Relaxed surfaces of OSc2Zr2 (Fd-3m)

Miller indices refer to the conventional cell with roughly a = 9.3 Å. A slab's termination, or an adsorbate's site, needn't be the most stable one. Unless it was free, the lattice is the bulk crystal's, which may come from another functional.

A (111) slab (8 O, 16 Sc and 16 Zr atoms), relaxed in r2SCAN+rVV10 with the first 12 atoms held:
40
Lattice="6.6237 0 0 0 11.4727 0 0 0 25.8165" pbc="T T F"
O 1.656 4.78 12.908
O 4.968 10.517 12.908
Zr 1.656 0.956 13.584
Sc 4.968 0.956 13.584
Sc 0 3.824 13.584
Sc 3.312 3.824 13.584
Sc 1.656 6.692 13.584
Zr 4.968 6.692 13.584
Sc 0 9.561 13.584
Sc 3.312 9.561 13.584
O 4.968 2.868 14.26
O 1.656 8.604 14.26
O 1.656 0.996 7.23
O 4.968 10.606 7.704
O 1.656 4.759 7.87
Sc 0.08 0.102 8.142
Sc 3.232 0.102 8.142
Sc 1.656 2.761 8.193
Sc 3.325 5.75 8.293
Sc 6.611 5.75 8.293
Zr 1.656 8.553 8.295
Sc 4.968 8.693 8.259
Zr 4.968 2.958 9.237
Zr 0.067 7.704 10.649
Zr 3.245 7.704 10.649
Zr 1.656 10.425 10.625
Zr 0.235 1.725 10.876
Zr 3.077 1.725 10.876
Sc 1.656 4.767 10.915
Zr 4.968 5.256 10.882
Sc 4.968 10.596 10.91
Zr 1.656 2.629 16.093
Zr 4.968 8.423 16.056
Zr 0.186 0.062 16.17
Zr 3.126 0.062 16.17
Zr 3.419 5.75 16.19
Zr 6.516 5.75 16.19
Sc 1.656 8.618 16.201
Sc 4.968 2.816 16.255
O 4.968 4.705 17.014

A (111) slab (4 O, 8 Sc and 8 Zr atoms), relaxed in r2SCAN+rVV10 with the first 10 atoms held:
20
Lattice="6.6237 0 0 -3.3119 5.7363 0 0 0 23.7884" pbc="T T F"
O -1.656 4.78 9.528
Sc 1.656 0.956 10.204
Zr 4.968 0.956 10.204
Sc 0 3.824 10.204
Sc 3.312 3.824 10.204
O 1.656 2.868 10.88
Zr 0 0 12.908
Zr 3.312 0 12.908
Zr -1.656 2.868 12.908
Sc 1.656 2.868 12.908
Zr -0.201 1.796 7.618
Zr 3.513 1.796 7.618
Sc -1.656 4.78 7.59
Zr 1.656 5.012 7.618
Zr -1.656 4.78 15.051
Sc -0.079 1.867 15.551
Sc 3.391 1.867 15.551
Sc 1.656 4.871 15.551
O 1.656 2.868 15.918
O 4.968 0.956 16.435

A (100) slab (6 O, 12 Sc and 12 Zr atoms), relaxed in r2SCAN+rVV10 with the first 10 atoms held:
30
Lattice="6.6237 0 0 0 6.6237 0 0 0 27.8801" pbc="T T F"
O 4.968 3.312 12.184
Zr 1.656 1.656 13.355
Sc 4.968 1.656 13.355
Zr 1.656 4.968 13.355
Sc 4.968 4.968 13.355
O 4.968 0 14.526
Sc 0 0 15.696
Sc 3.312 0 15.696
Zr 0 3.312 15.696
Zr 3.312 3.312 15.696
O 2.53 6.071 7.818
Zr 4.311 5.525 8.628
Sc 2.059 1.303 8.801
Sc 1.182 4.972 8.772
Zr 5.227 1.433 9.164
O 1.58 3.172 9.478
Sc 3.311 3.42 10.968
Sc 0.105 3.146 11.122
Zr 0.12 6.579 11.146
Zr 3.206 0.027 11.195
O 1.654 0 16.901
Sc 1.651 1.644 18.067
Zr 4.966 1.764 18.063
Zr 4.964 4.859 18.058
Sc 1.657 4.973 18.059
O 1.655 3.311 19.443
Zr 6.363 0.004 20.142
Zr 3.569 6.617 20.139
Sc 3.418 3.306 20.228
Sc 6.513 3.32 20.224

A (211) slab (12 O, 24 Sc and 24 Zr atoms), relaxed in r2SCAN+rVV10 with the first 20 atoms held:
60
Lattice="6.6237 0 0 0 16.2248 0 0 0 25.5166" pbc="T T F"
Sc 1.656 0 11.324
Zr 4.968 0 11.324
O 4.968 6.084 11.324
Zr 1.656 8.112 11.324
Sc 4.968 8.112 11.324
O 4.968 10.14 11.324
Sc 0 5.408 12.28
Sc 3.312 5.408 12.28
Zr 0 13.521 12.28
Zr 3.312 13.521 12.28
O 1.656 0.676 13.236
Sc 1.656 2.704 13.236
Zr 4.968 2.704 13.236
O 1.656 4.732 13.236
Zr 1.656 10.817 13.236
Sc 4.968 10.817 13.236
Sc 0 0 14.192
Sc 3.312 0 14.192
Zr 0 8.112 14.192
Zr 3.312 8.112 14.192
O 5.07 0.75 7.367
Sc 5.382 2.709 7.622
O 4.192 4.288 7.595
Sc 1.626 10.443 7.658
Zr 4.965 10.184 7.79
Zr 2.345 3.621 8.075
Zr 0.025 8.044 8.397
Sc 3.411 0.287 8.489
Sc 6.557 16.218 8.524
Zr 3.144 7.925 8.56
O 1.746 15.349 8.555
O 1.672 11.585 9.214
Sc 4.759 5.267 9.409
Sc 1.703 13.564 9.548
Zr 1.299 5.639 9.662
Zr 4.99 13.543 9.797
Zr 0.23 2.716 10.31
Sc 0.024 10.819 10.412
Sc 3.275 10.757 10.393
Zr 3.575 2.538 10.577
Zr 1.639 13.425 14.882
Sc 4.962 13.449 14.906
Sc 1.676 5.528 15.04
Zr 4.973 5.538 15.189
O 4.963 11.482 15.318
O 4.961 15.469 15.711
Zr 3.356 2.977 15.805
Zr 6.601 2.989 15.803
Sc 0.096 10.831 16.071
Sc 3.208 10.842 16.081
Zr 4.97 7.973 16.692
Sc 1.657 8.196 16.909
Zr 0.024 14.703 16.999
Zr 3.263 14.714 16.988
Sc 4.974 0.88 17.075
Zr 1.638 0.883 17.24
O 1.651 10.145 17.194
Sc 3.322 5.317 17.756
Sc 6.618 5.336 17.755
O 1.663 6.369 17.916

A (110) slab (8 O, 16 Sc and 16 Zr atoms), relaxed in r2SCAN+rVV10:
40
Lattice="6.6237 0 0 0 9.3674 0 0 0 28.2475" pbc="T T F"
Sc 1.656 2.407 7.627
Zr 4.968 2.723 7.796
O 1.656 0.547 8.195
O 4.968 8.152 8.939
Sc 3.388 9.359 9.129
Sc 6.548 9.359 9.129
Zr 0.085 4.523 9.225
Zr 3.227 4.523 9.225
Zr 4.968 2.38 10.687
Sc 4.968 7.127 10.737
Sc 1.656 2.393 10.912
Zr 1.656 7.15 11.039
O 4.968 5.831 12.321
Zr 3.322 9.348 12.372
Zr 6.614 9.348 12.372
Sc 0.041 4.748 12.494
Sc 3.271 4.748 12.494
O 1.656 3.464 12.558
Sc 4.968 7.102 13.962
Zr 1.656 7.188 14
Zr 4.968 2.504 14.247
Sc 1.656 2.419 14.285
O 4.968 8.148 15.69
Sc 3.353 0.064 15.753
Sc 6.583 0.064 15.753
O 1.656 1.147 15.927
Zr 0.01 4.664 15.875
Zr 3.302 4.664 15.875
Zr 4.968 2.466 17.209
Sc 4.968 7.077 17.335
Sc 1.656 2.444 17.511
Zr 1.656 7.064 17.56
Zr 3.397 9.207 19.022
Zr 6.539 9.207 19.022
Sc 0.076 4.675 19.118
Sc 3.236 4.675 19.118
O 1.656 3.468 19.308
O 4.968 5.23 20.052
Zr 1.656 7.407 20.452
Sc 4.968 7.091 20.621

A (100) slab (24 O, 48 Sc and 48 Zr atoms), relaxed in r2SCAN+rVV10 with the first 44 atoms held:
120
Lattice="13.2475 0 0 0 13.2475 0 0 0 29.0511" pbc="T T F"
O 4.968 3.312 12.184
O 11.592 3.312 12.184
O 4.968 9.936 12.184
O 11.592 9.936 12.184
Zr 1.656 1.656 13.355
Sc 4.968 1.656 13.355
Zr 8.28 1.656 13.355
Sc 11.592 1.656 13.355
Zr 1.656 4.968 13.355
Sc 4.968 4.968 13.355
Zr 8.28 4.968 13.355
Sc 11.592 4.968 13.355
Zr 1.656 8.28 13.355
Sc 4.968 8.28 13.355
Zr 8.28 8.28 13.355
Sc 11.592 8.28 13.355
Zr 1.656 11.592 13.355
Sc 4.968 11.592 13.355
Zr 8.28 11.592 13.355
Sc 11.592 11.592 13.355
O 4.968 0 14.526
O 11.592 0 14.526
O 4.968 6.624 14.526
O 11.592 6.624 14.526
Sc 0 0 15.696
Sc 3.312 0 15.696
Sc 6.624 0 15.696
Sc 9.936 0 15.696
Zr 0 3.312 15.696
Zr 3.312 3.312 15.696
Zr 6.624 3.312 15.696
Zr 9.936 3.312 15.696
Sc 0 6.624 15.696
Sc 3.312 6.624 15.696
Sc 6.624 6.624 15.696
Sc 9.936 6.624 15.696
Zr 0 9.936 15.696
Zr 3.312 9.936 15.696
Zr 6.624 9.936 15.696
Zr 9.936 9.936 15.696
O 1.656 0 16.867
O 8.28 0 16.867
O 1.656 6.624 16.867
O 8.28 6.624 16.867
O 3.303 0.001 8.54
O 9.946 0.001 8.522
O 9.95 6.625 8.514
Sc 1.757 1.542 8.821
Zr 4.911 1.497 8.834
Zr 11.545 1.522 8.839
Sc 8.415 1.559 8.807
Sc 1.638 5.008 8.773
Sc 8.412 5.08 8.827
Zr 11.526 5.084 8.825
Sc 1.638 8.24 8.774
Sc 8.412 8.169 8.828
Zr 11.525 8.166 8.825
Sc 1.757 11.707 8.821
Sc 8.415 11.691 8.807
Zr 11.545 11.725 8.839
Zr 4.912 11.752 8.835
Zr 4.963 5.214 8.927
Zr 4.962 8.032 8.928
O 8.231 3.316 9.627
O 8.23 9.934 9.626
O 1.667 3.296 9.659
O 1.667 9.953 9.658
Zr 13.223 6.625 10.823
Zr 6.612 0.002 10.863
Zr 13.231 0.002 10.881
Zr 3.277 0.001 10.983
Zr 9.911 0.001 10.962
Sc 3.326 3.32 11.003
Sc 6.614 3.316 10.991
Sc 9.941 3.309 11.007
Sc 13.235 3.302 10.994
Zr 3.164 6.624 10.966
Zr 6.746 6.624 10.999
Zr 9.933 6.625 10.951
Sc 3.326 9.927 11.003
Sc 6.614 9.931 10.991
Sc 9.941 9.94 11.006
Sc 13.235 9.946 10.994
Zr 4.966 4.758 18.021
Zr 11.59 4.788 18.015
Sc 1.633 4.97 18.042
Sc 8.305 4.971 18.043
Sc 1.648 8.278 18.037
Sc 8.288 8.278 18.037
Zr 4.966 8.498 18.014
Zr 11.59 8.469 18.039
Sc 1.677 1.64 18.064
Sc 8.259 1.641 18.063
Zr 11.59 1.634 18.1
Sc 1.674 11.614 18.068
Sc 8.262 11.614 18.068
Zr 4.967 1.63 18.219
Zr 4.967 11.634 18.214
Zr 11.589 11.622 18.226
O 1.635 3.378 19.429
O 8.299 3.377 19.429
O 1.658 9.891 19.413
O 8.275 9.891 19.413
Zr 3.628 6.634 20.053
Zr 6.308 6.633 20.054
Zr 10.248 6.618 20.084
Zr 12.937 6.617 20.083
Zr 3.4 0.013 20.246
Zr 6.536 0.013 20.246
Zr 10.048 0.045 20.229
Zr 13.134 0.045 20.229
Sc 10.063 3.151 20.221
Sc 13.118 3.152 20.221
Sc 3.38 3.301 20.246
Sc 6.554 3.301 20.246
Sc 3.398 9.958 20.245
Sc 6.535 9.958 20.245
Sc 10.006 9.961 20.263
Sc 13.174 9.961 20.262
O 11.591 1.618 20.538
